Relaxed structures from a DFT study of these cases:
- rutile TiO2 with 6 Zr for Ti in 8 formula units; one quasi-random cell, stress-free
- anatase TiO2 with 6 Zr for Ti in 8 formula units; one quasi-random cell, stress-free
- brookite TiO2 with 6 Zr for Ti in 8 formula units; one quasi-random cell, stress-free
- baddeleyite-type TiO2 with 6 Zr for Ti in 8 formula units; one quasi-random cell, stress-free

They can include metastable forms, forms that only their symmetry keeps from distorting, and reference structures, such as a clean host or a free molecule. Many lattices were held, and may come from another functional. Learned potentials proposed many of the starting structures, and made any amorphous part.

A crystal, started in the rutile structure (TiZr3O8), relaxed in PBEsol with the lattice free:
{"group": "Cm", "cell": {"a": 14.38, "b": 6.761, "c": 6.816, "beta": 118.23}, "sites": [["O", "2a", 0.0032, 0, 0.3123], ["O", "2a", 0.0041, 0, 0.695], ["O", "2a", 0.012, 0.5, 0.8179], ["O", "2a", 0.0133, 0.5, 0.2078], ["O", "2a", 0.2592, 0, 0.9574], ["O", "2a", 0.2593, 0, 0.5658], ["O", "2a", 0.2674, 0.5, 0.4671], ["O", "2a", 0.2724, 0.5, 0.0842], ["O", "4b", 0.1339, 0.1941, 0.1353], ["O", "4b", 0.1459, 0.3102, 0.6466], ["O", "4b", 0.3765, 0.3092, 0.8754], ["O", "4b", 0.3887, 0.2028, 0.3899], ["Ti", "2a", 0.2627, 0.5, 0.7351], ["Ti", "2a", 0.3864, 0.5, 0.3697], ["Zr", "2a", 0.0058, 0, 0.9995], ["Zr", "2a", 0.0148, 0.5, 0.5139], ["Zr", "2a", 0.1336, 0, 0.6385], ["Zr", "2a", 0.141, 0.5, 0.1334], ["Zr", "2a", 0.2631, 0, 0.2672], ["Zr", "2a", 0.385, 0, 0.8885]]}

A crystal, started in the rutile structure (TiZr3O8), relaxed in r2SCAN+rVV10 with the lattice free:
{"group": "Cm", "cell": {"a": 14.427, "b": 6.763, "c": 6.811, "beta": 118.12}, "sites": [["O", "2a", 0.003, 0, 0.3122], ["O", "2a", 0.0041, 0, 0.6945], ["O", "2a", 0.012, 0.5, 0.8178], ["O", "2a", 0.0132, 0.5, 0.2076], ["O", "2a", 0.2593, 0, 0.9574], ["O", "2a", 0.2593, 0, 0.5655], ["O", "2a", 0.2675, 0.5, 0.4677], ["O", "2a", 0.2723, 0.5, 0.083], ["O", "4b", 0.1338, 0.1941, 0.135], ["O", "4b", 0.1459, 0.3104, 0.6468], ["O", "4b", 0.3765, 0.3092, 0.8753], ["O", "4b", 0.3886, 0.2034, 0.3896], ["Ti", "2a", 0.2629, 0.5, 0.7374], ["Ti", "2a", 0.3864, 0.5, 0.3702], ["Zr", "2a", 0.0058, 0, 0.9998], ["Zr", "2a", 0.0149, 0.5, 0.5139], ["Zr", "2a", 0.1337, 0, 0.6382], ["Zr", "2a", 0.1412, 0.5, 0.1338], ["Zr", "2a", 0.263, 0, 0.2668], ["Zr", "2a", 0.3849, 0, 0.8882]]}

A crystal, started in the rutile structure (TiZr3O8), relaxed in LDA with the lattice free:
{"group": "Cm", "cell": {"a": 14.287, "b": 6.711, "c": 6.748, "beta": 118.14}, "sites": [["O", "2a", 0.0029, 0, 0.3117], ["O", "2a", 0.0031, 0, 0.6935], ["O", "2a", 0.0122, 0.5, 0.8178], ["O", "2a", 0.0137, 0.5, 0.2078], ["O", "2a", 0.259, 0, 0.9567], ["O", "2a", 0.2592, 0, 0.5654], ["O", "2a", 0.2684, 0.5, 0.4676], ["O", "2a", 0.2723, 0.5, 0.0801], ["O", "4b", 0.1339, 0.1941, 0.1348], ["O", "4b", 0.1461, 0.3101, 0.647], ["O", "4b", 0.3763, 0.309, 0.8756], ["O", "4b", 0.3887, 0.2035, 0.3894], ["Ti", "2a", 0.2628, 0.5, 0.7406], ["Ti", "2a", 0.3858, 0.5, 0.3723], ["Zr", "2a", 0.0058, 0, 0.001], ["Zr", "2a", 0.0149, 0.5, 0.5138], ["Zr", "2a", 0.1331, 0, 0.6369], ["Zr", "2a", 0.1419, 0.5, 0.1344], ["Zr", "2a", 0.2631, 0, 0.2663], ["Zr", "2a", 0.3851, 0, 0.8881]]}

A crystal, started in the brookite structure (TiZr3O8), relaxed in PBEsol with the lattice free:
{"group": "Pc", "cell": {"a": 5.676, "b": 5.419, "c": 9.775, "beta": 90.54}, "sites": [["O", "2a", 0.1168, 0.2316, 0.761], ["O", "2a", 0.1418, 0.4276, 0.4935], ["O", "2a", 0.3448, 0.0816, 0.9865], ["O", "2a", 0.38, 0.2663, 0.2753], ["O", "2a", 0.6369, 0.2226, 0.7371], ["O", "2a", 0.6577, 0.4385, 0.0188], ["O", "2a", 0.843, 0.086, 0.517], ["O", "2a", 0.8879, 0.2975, 0.2273], ["Ti", "2a", 0.9091, 0.392, 0.6231], ["Zr", "2a", 0.0869, 0.0982, 0.3689], ["Zr", "2a", 0.4113, 0.397, 0.8679], ["Zr", "2a", 0.6005, 0.1084, 0.133]]}

A crystal, started in the brookite structure (TiZr3O8), loosely relaxed in r2SCAN+rVV10 with the lattice free:
{"group": "Pc", "cell": {"a": 5.68, "b": 5.424, "c": 9.797, "beta": 90.49}, "sites": [["O", "2a", 0.1192, 0.2314, 0.7597], ["O", "2a", 0.1421, 0.4277, 0.4937], ["O", "2a", 0.3435, 0.0819, 0.9865], ["O", "2a", 0.3788, 0.2662, 0.2748], ["O", "2a", 0.6397, 0.2221, 0.7382], ["O", "2a", 0.6584, 0.4385, 0.019], ["O", "2a", 0.8418, 0.0865, 0.5168], ["O", "2a", 0.8865, 0.2983, 0.2277], ["Ti", "2a", 0.9101, 0.3927, 0.6235], ["Zr", "2a", 0.0852, 0.0973, 0.3687], ["Zr", "2a", 0.4126, 0.3982, 0.868], ["Zr", "2a", 0.599, 0.1073, 0.1327]]}

A crystal, started in the brookite structure (TiZr3O8), loosely relaxed in LDA with the lattice free:
{"group": "Pc", "cell": {"a": 5.626, "b": 5.372, "c": 9.731, "beta": 90.52}, "sites": [["O", "2a", 0.1201, 0.2325, 0.7595], ["O", "2a", 0.1419, 0.4272, 0.4926], ["O", "2a", 0.3433, 0.0821, 0.9863], ["O", "2a", 0.3785, 0.2649, 0.2751], ["O", "2a", 0.6418, 0.2222, 0.7387], ["O", "2a", 0.6575, 0.4394, 0.0197], ["O", "2a", 0.8412, 0.0865, 0.517], ["O", "2a", 0.887, 0.2983, 0.2273], ["Ti", "2a", 0.9096, 0.3918, 0.6236], ["Zr", "2a", 0.0846, 0.097, 0.3685], ["Zr", "2a", 0.4121, 0.3984, 0.8681], ["Zr", "2a", 0.599, 0.1079, 0.133]]}

A crystal, started in the baddeleyite structure (16 O, 2 Ti and 6 Zr atoms), relaxed in PBEsol with the lattice free:
24
Lattice="-0.8726 0.0011 5.1529 5.0555 5.1445 0.0022 -5.0451 5.1343 0.0016" pbc="T T T"
O -2.268 6.475 0.102
O 2.756 6.5 0.205
O -0.464 9.404 0.814
O -0.461 4.252 0.863
Zr -3.829 5.351 1.081
Ti 1.213 5.467 1.114
Ti -1.56 2.868 1.503
Zr -1.691 7.963 1.487
O -0.026 1.769 1.706
O 0.044 6.735 1.776
O 1.791 3.98 2.421
O -3.182 3.87 2.45
O -2.747 6.403 2.678
O 2.334 6.408 2.67
O -0.973 3.394 3.331
O -0.95 8.522 3.395
Zr 0.757 2.384 3.648
Zr 0.826 7.487 3.685
Zr -2.081 4.926 4.091
Zr 2.921 4.948 4.068
O -0.372 0.827 4.305
O -0.337 5.954 4.445
O -3.595 3.815 5.079
O 1.365 3.852 5.053

A crystal, started in the baddeleyite structure (16 O, 2 Ti and 6 Zr atoms), loosely relaxed in r2SCAN+rVV10 with the lattice free:
24
Lattice="-0.8545 0.0026 5.1577 5.0566 5.1572 0.0216 -5.0473 5.148 -0.0151" pbc="T T T"
O -2.267 6.496 0.094
O 2.76 6.518 0.216
O -0.476 9.448 0.831
O -0.473 4.276 0.877
Zr -3.829 5.358 1.073
Ti 1.212 5.469 1.117
Ti -1.558 2.861 1.503
Zr -1.683 7.976 1.484
O -0.01 1.792 1.693
O 0.064 6.764 1.769
O -3.179 3.883 2.444
O 1.798 3.998 2.433
O -2.74 6.419 2.672
O 2.352 6.431 2.683
O -0.979 3.383 3.349
O -0.956 8.526 3.414
Zr 0.766 2.402 3.66
Zr 0.836 7.517 3.697
Zr -2.062 4.947 4.09
Zr 2.941 4.973 4.083
O -0.336 0.809 4.292
O -0.307 5.953 4.44
O -3.58 3.825 5.076
O 1.381 3.864 5.069

A crystal, started in the baddeleyite structure (16 O, 2 Ti and 6 Zr atoms), loosely relaxed in LDA with the lattice free:
24
Lattice="-0.8596 0.0003 5.0968 5.0096 5.1142 0.0063 -5.0008 5.1055 -0.0045" pbc="T T T"
O -2.242 6.445 0.088
O 2.745 6.466 0.189
O -0.482 9.385 0.83
O -0.464 4.254 0.878
Zr -3.791 5.322 1.065
Ti 1.202 5.418 1.096
Ti -1.561 2.839 1.482
Zr -1.675 7.914 1.473
O -0.009 1.787 1.661
O 0.057 6.723 1.732
O -3.16 3.85 2.429
O 1.767 3.961 2.411
O -2.713 6.363 2.638
O 2.328 6.372 2.615
O -0.987 3.337 3.316
O -0.96 8.446 3.388
Zr 0.756 2.377 3.61
Zr 0.824 7.448 3.639
Zr -2.056 4.898 4.046
Zr 2.893 4.929 4.029
O -0.34 0.788 4.229
O -0.307 5.89 4.371
O -3.557 3.785 5.038
O 1.341 3.835 5.018
